Relaxed surfaces of AlSnNb3Mo3 (Pmm2)

Miller indices refer to the conventional cell with roughly a = 5.2 Å, b = 5.0 Å, c = 5.1 Å. A slab's termination, or an adsorbate's site, needn't be the most stable one. Unless it was free, the lattice is the bulk crystal's, which may come from another functional.

A (100) slab (3 Al, 9 Mo, 9 Nb and 3 Sn atoms), relaxed in r2SCAN+rVV10 with the first 8 atoms held:
24
Lattice="5.1287 0 0 0 5.1106 0 0 0 28.8205" pbc="T T F"
Nb 0 2.561 12.504
Nb 2.564 1.244 13.759
Mo 2.564 3.85 13.759
Al 0 5.109 13.759
Nb 0 2.561 15.013
Sn 2.564 2.565 16.316
Mo 1.239 5.109 16.316
Mo 3.89 5.109 16.316
Nb 0 2.614 7.431
Al 0 0.012 8.672
Nb 2.564 1.285 8.678
Mo 2.564 3.807 8.699
Nb 0 2.565 9.857
Mo 1.243 0.009 11.193
Mo 3.886 0.009 11.193
Sn 2.564 2.573 11.23
Nb 0 2.537 17.6
Al 0 5.079 18.775
Nb 2.564 1.258 18.899
Mo 2.564 3.823 18.914
Nb 0 2.508 20.283
Mo 1.212 5.065 21.168
Mo 3.917 5.065 21.168
Sn 2.564 2.517 21.664

A (010) slab (3 Al, 9 Mo, 9 Nb and 3 Sn atoms), relaxed in r2SCAN+rVV10 with the first 8 atoms held:
24
Lattice="5.1106 0 0 0 5.1145 0 0 0 28.8407" pbc="T T F"
Mo 5.109 2.557 12.519
Al 5.109 0 13.758
Nb 2.561 1.254 13.758
Nb 2.561 3.86 13.758
Mo 5.109 2.557 14.997
Nb 1.244 0 16.322
Mo 3.85 0 16.322
Sn 2.565 2.557 16.322
Mo 0.007 2.557 7.546
Al 5.096 0 8.589
Nb 2.548 1.308 8.621
Nb 2.548 3.807 8.621
Mo 5.099 2.557 9.848
Nb 1.24 0 11.164
Mo 3.853 0 11.15
Sn 2.563 2.557 11.201
Mo 5.106 2.557 17.684
Al 0.013 0 18.792
Nb 2.564 1.276 18.936
Nb 2.564 3.839 18.936
Mo 0.022 2.557 20.15
Mo 3.837 0 21.126
Nb 1.147 0 21.303
Sn 2.614 2.557 21.694

A (001) slab (3 Al, 9 Mo, 9 Nb and 3 Sn atoms), relaxed in r2SCAN+rVV10 with the first 8 atoms held:
24
Lattice="5.1287 0 0 0 5.1145 0 0 0 28.7945" pbc="T T F"
Nb 0 1.254 12.501
Sn 2.564 2.557 12.504
Nb 0 3.86 12.501
Mo 2.564 0 13.789
Al 0 0 15.048
Mo 1.239 2.557 15.048
Mo 3.89 2.557 15.048
Nb 2.564 0 16.294
Sn 2.564 2.557 7.152
Nb 0 1.273 7.611
Nb 0 3.841 7.611
Mo 2.564 0 8.613
Mo 1.291 2.557 9.897
Mo 3.838 2.557 9.897
Al 0 0 10.014
Nb 2.564 0 11.156
Nb 0 1.259 17.639
Sn 2.564 2.557 17.585
Nb 0 3.855 17.639
Mo 2.564 0 18.979
Mo 1.269 2.557 20.091
Mo 3.859 2.557 20.091
Al 0 0 20.184
Nb 2.564 0 21.319

A (211) slab (5 Al, 15 Mo, 15 Nb and 5 Sn atoms), relaxed in r2SCAN+rVV10 with the first 12 atoms held:
40
Lattice="7.2403 0 0 0.0257 8.8645 0 0 0 24.1998" pbc="T T F"
Mo 4.534 2.202 10.544
Mo 2.754 6.67 10.518
Nb 6.302 0.753 11.567
Mo 0.876 5.142 11.598
Nb 1.808 2.193 12.086
Sn 3.627 4.421 12.107
Nb 5.441 6.653 12.126
Al 3.632 8.859 12.103
Mo 6.361 3.713 12.607
Mo 0.927 8.109 12.632
Mo 4.484 2.185 13.687
Nb 2.695 6.66 13.656
Nb 6.241 6.668 7.583
Sn 3.772 1.376 7.746
Mo 1.017 2.216 7.769
Nb 5.709 3.583 7.879
Al 3.613 5.777 7.975
Nb 1.847 7.916 7.967
Mo 0.783 5.194 8.544
Mo 6.491 0.858 8.578
Mo 4.514 8.02 9.449
Nb 2.671 3.65 9.454
Nb 1.846 0.737 9.962
Nb 5.439 5.107 9.972
Al 7.231 2.982 10.127
Sn 0.025 7.396 10.085
Sn 7.204 1.444 14.115
Al 7.254 5.87 14.067
Nb 5.387 8.124 14.246
Nb 1.801 3.723 14.264
Mo 4.606 5.218 14.748
Mo 2.707 0.835 14.784
Mo 0.755 7.985 15.615
Nb 6.429 3.678 15.693
Al 3.695 3.081 16.219
Nb 5.472 0.844 16.285
Nb 1.584 5.325 16.328
Mo 1.163 2.18 16.438
Mo 6.218 6.61 16.415
Sn 3.495 7.495 16.485

A (210) slab (10 Al, 30 Mo, 30 Nb and 10 Sn atoms), relaxed in r2SCAN+rVV10:
80
Lattice="5.1106 0 0 0 22.9236 0 0 0 26.2226" pbc="T T F"
Al 4.957 22.796 7.611
Sn 2.474 3.396 8.222
Sn 2.571 14.823 8.2
Mo 0.001 16.121 8.332
Mo 5.003 4.71 8.368
Nb 2.416 0.422 8.498
Nb 2.539 6.302 8.494
Nb 2.973 11.796 8.537
Nb 2.636 17.728 8.504
Nb 1.26 9.227 8.647
Nb 1.294 20.635 8.603
Mo 3.807 20.58 8.724
Mo 3.726 9.076 8.756
Mo 5.059 2.253 9.122
Mo 0.016 13.841 9.238
Al 5.109 6.94 9.77
Al 0.026 18.368 9.765
Mo 5.11 11.48 10.166
Mo 0.007 0.022 10.292
Nb 2.547 1.737 10.748
Mo 3.825 4.568 10.714
Nb 2.587 13.193 10.718
Nb 1.241 4.58 10.782
Nb 2.541 7.43 10.806
Nb 1.296 16.035 10.76
Mo 3.865 16.018 10.775
Nb 2.584 18.881 10.81
Sn 2.551 10.336 10.93
Sn 2.562 21.781 10.882
Mo 5.1 9.14 11.428
Mo 5.109 20.592 11.431
Al 5.094 2.296 11.956
Al 0.021 13.732 11.968
Mo 0.005 6.896 12.556
Mo 0.023 18.355 12.553
Nb 2.547 2.857 13.038
Nb 1.236 -0.001 13.074
Sn 2.583 5.718 13.111
Nb 1.236 11.437 13.149
Mo 3.871 11.459 13.123
Nb 2.596 14.317 13.052
Sn 2.591 17.18 13.111
Mo 3.871 22.901 13.1
Nb 2.547 8.579 13.184
Nb 2.596 20.043 13.17
Mo 0.005 4.54 13.667
Mo 0.023 16.005 13.67
Al 5.094 9.14 14.267
Al 0.021 20.628 14.255
Mo 5.1 2.296 14.795
Mo 5.109 13.768 14.792
Sn 2.551 1.101 15.293
Sn 2.562 12.579 15.341
Nb 2.541 4.006 15.416
Nb 1.241 6.857 15.441
Nb 2.584 15.479 15.413
Mo 3.865 18.342 15.447
Mo 3.825 6.868 15.509
Nb 2.547 9.699 15.474
Nb 1.296 18.325 15.462
Nb 2.587 21.167 15.505
Mo 0.007 11.414 15.93
Mo 5.11 22.88 16.057
Al 5.109 4.497 16.452
Al 0.026 15.992 16.457
Mo 0.016 20.519 16.985
Mo 5.059 9.183 17.101
Mo 3.726 2.36 17.467
Mo 3.807 13.78 17.499
Nb 1.26 2.209 17.575
Nb 1.294 13.724 17.619
Nb 2.539 5.134 17.729
Nb 2.416 11.014 17.725
Nb 2.636 16.632 17.718
Nb 2.973 22.564 17.685
Mo 5.003 6.727 17.855
Mo 0.001 18.239 17.89
Sn 2.474 8.04 18
Sn 2.571 19.537 18.022
Al 4.957 11.564 18.611

A (111) slab (4 Al, 12 Mo, 12 Nb and 4 Sn atoms), relaxed in r2SCAN+rVV10 with the first 12 atoms held:
32
Lattice="7.2403 0 0 3.633 6.266 0 0 0 25.8496" pbc="T T F"
Sn 7.234 4.166 11.079
Nb 2.669 0.528 11.793
Nb 5.415 2.059 11.802
Mo 2.728 3.666 11.786
Al 10.846 6.258 12.55
Mo 8.091 2.585 13.314
Nb 5.415 4.186 13.307
Mo 8.141 5.728 13.3
Sn 3.601 2.075 14.034
Mo 6.336 1.574 14.741
Nb 9.909 4.703 14.748
Nb 5.415 6.233 14.757
Nb 2.231 1.839 7.378
Mo 4.504 0.665 7.671
Mo 4.171 3.618 7.688
Sn 0.048 0.068 7.884
Nb 6.19 2.625 8.795
Nb 9.065 4.08 8.801
Mo 6.399 5.819 8.908
Al 3.575 2.087 9.764
Mo 8.123 1.561 10.301
Mo 4.458 4.684 10.309
Nb 9.088 6.264 10.302
Al 7.222 4.143 15.377
Mo 4.445 0.418 16.207
Mo 4.618 3.614 16.248
Nb 1.702 2.153 16.272
Sn 3.623 6.196 17.093
Mo 6.398 5.587 17.504
Nb 6.408 2.605 17.566
Nb 8.744 4.394 17.672
Al 3.599 2.027 18.167

A (112) slab (5 Al, 15 Mo, 15 Nb and 5 Sn atoms), relaxed in r2SCAN+rVV10 with the first 12 atoms held:
40
Lattice="7.243 0 0 -0.0202 8.8645 0 0 0 24.2107" pbc="T T F"
Nb 4.497 2.208 10.536
Mo 2.663 6.684 10.557
Nb 6.337 3.716 11.6
Mo 0.908 8.113 11.566
Al 3.611 0.014 12.105
Mo 1.796 2.219 12.121
Sn 3.601 4.439 12.115
Nb 5.407 6.68 12.079
Mo 6.294 0.778 12.645
Nb 0.866 5.167 12.624
Mo 4.54 2.208 13.654
Nb 2.706 6.675 13.688
Nb 6.289 6.189 7.528
Mo 1.063 2.478 7.713
Sn 3.549 7.309 7.759
Al 3.683 3.183 7.94
Nb 5.405 0.865 7.965
Mo 1.527 5.226 7.956
Nb 0.744 8.025 8.513
Mo 6.366 3.695 8.61
Nb 2.73 0.767 9.374
Mo 4.572 5.24 9.562
Mo 5.393 8.119 9.93
Nb 1.793 3.745 9.989
Sn 0.004 1.438 10.077
Al -0.011 5.916 10.104
Al 7.205 2.97 14.113
Sn 7.2 7.453 14.133
Nb 1.815 0.795 14.241
Mo 5.418 5.139 14.238
Mo 2.657 3.636 14.692
Nb 4.487 8.095 14.811
Mo 0.805 5.198 15.59
Nb 6.451 0.864 15.725
Mo 1.84 7.885 16.114
Nb 5.542 3.664 16.277
Al 3.501 5.722 16.272
Sn 3.657 1.413 16.5
Mo 6.103 6.4 16.468
Nb 1.036 2.63 16.598

A (201) slab (5 Al, 15 Mo, 15 Nb and 5 Sn atoms), relaxed in r2SCAN+rVV10 with the first 16 atoms held:
40
Lattice="5.1287 0 0 0 11.4293 0 0 0 25.6394" pbc="T T F"
Nb 2.564 10.253 10.798
Sn 2.564 5.72 11.389
Mo 2.564 1.155 11.964
Al 0 2.28 12.527
Mo 1.239 7.995 12.527
Mo 3.89 7.995 12.527
Nb 0 10.87 12.509
Nb 0 5.134 12.552
Nb 2.564 3.394 13.085
Sn 2.564 10.29 13.676
Mo 2.564 5.725 14.251
Mo 1.239 1.136 14.814
Mo 3.89 1.136 14.814
Nb 0 4.011 14.796
Al 0 6.851 14.814
Nb 0 9.704 14.839
Mo 2.564 3.456 7.648
Nb 0 1.874 7.946
Al 0 4.571 7.883
Nb 0 7.596 8.01
Mo 1.193 10.159 8.184
Mo 3.936 10.159 8.184
Nb 2.564 5.629 8.568
Sn 2.564 1.089 9.012
Mo 2.564 8.037 9.496
Nb 0 6.275 10.148
Nb 0 0.562 10.223
Mo 1.26 3.387 10.222
Mo 3.869 3.387 10.222
Al 0 9.076 10.353
Nb 2.564 7.97 15.385
Sn 2.564 3.456 16.031
Mo 2.564 10.341 16.488
Mo 1.238 5.824 16.93
Mo 3.891 5.824 16.93
Al 0 11.386 17.041
Nb 0 2.718 17.069
Nb 0 8.393 17.148
Nb 2.564 1.063 17.533
Sn 2.564 7.981 18.324

A (120) slab (10 Al, 30 Mo, 30 Nb and 10 Sn atoms), relaxed in r2SCAN+rVV10:
80
Lattice="5.1106 0 0 0 22.8853 0 0 0 26.2418" pbc="T T F"
Sn 2.656 1.153 7.332
Nb 2.534 7.953 8.022
Nb 2.564 19.363 8.027
Al 5.1 9.236 8.457
Al 0.014 20.631 8.53
Mo 0.071 0.69 8.618
Nb 1.183 3.29 8.642
Nb 1.126 14.78 8.609
Mo 5.056 12.068 8.742
Mo 0.001 17.914 8.744
Mo 3.867 3.316 8.799
Mo 5.045 6.518 8.772
Mo 3.923 14.711 8.826
Nb 2.551 10.207 9.124
Nb 2.567 21.682 9.077
Sn 2.508 5.66 9.553
Sn 2.565 17.066 9.552
Nb 2.543 12.569 10.104
Nb 2.555 1.105 10.255
Mo 0.01 22.306 10.745
Nb 1.232 7.996 10.803
Mo 3.843 7.975 10.783
Mo 5.095 10.87 10.774
Nb 1.262 19.398 10.795
Mo 3.867 19.383 10.78
Al 0.005 2.239 10.924
Mo 5.079 5.127 10.871
Al 0.019 13.689 10.943
Mo 0.011 16.578 10.889
Nb 2.561 3.418 11.392
Nb 2.573 14.845 11.395
Sn 2.56 10.295 11.97
Sn 2.586 21.681 11.963
Nb 2.552 5.728 12.543
Nb 2.58 17.171 12.523
Nb 1.26 1.099 13.097
Mo 3.847 1.117 13.104
Mo 5.104 4.018 13.079
Al 5.096 6.845 13.121
Nb 1.26 12.591 13.145
Mo 3.847 12.573 13.138
Mo 0.018 15.455 13.105
Al 0.012 18.288 13.121
Mo 0.018 21.12 13.137
Mo 5.104 9.672 13.163
Nb 2.552 7.963 13.698
Nb 2.58 19.404 13.719
Sn 2.56 3.395 14.272
Sn 2.586 14.895 14.279
Nb 2.561 10.272 14.85
Nb 2.573 21.731 14.847
Al 0.019 0.002 15.299
Al 0.005 11.452 15.318
Nb 1.232 5.694 15.439
Mo 5.079 8.564 15.371
Nb 1.262 17.178 15.446
Mo 0.011 19.998 15.353
Mo 5.095 2.821 15.468
Mo 3.843 5.715 15.459
Mo 0.01 14.27 15.496
Mo 3.867 17.192 15.462
Nb 2.555 12.585 15.987
Nb 2.543 1.121 16.138
Sn 2.508 8.03 16.689
Sn 2.565 19.51 16.69
Nb 2.551 3.484 17.118
Nb 2.567 14.894 17.165
Mo 3.867 10.374 17.443
Mo 3.923 21.865 17.416
Mo 5.056 1.623 17.5
Mo 5.045 7.172 17.47
Mo 0.001 18.661 17.498
Nb 1.183 10.4 17.6
Mo 0.071 13 17.624
Nb 1.126 21.795 17.633
Al 0.014 15.945 17.712
Al 5.1 4.455 17.785
Nb 2.534 5.738 18.22
Nb 2.564 17.212 18.215
Sn 2.656 12.538 18.91
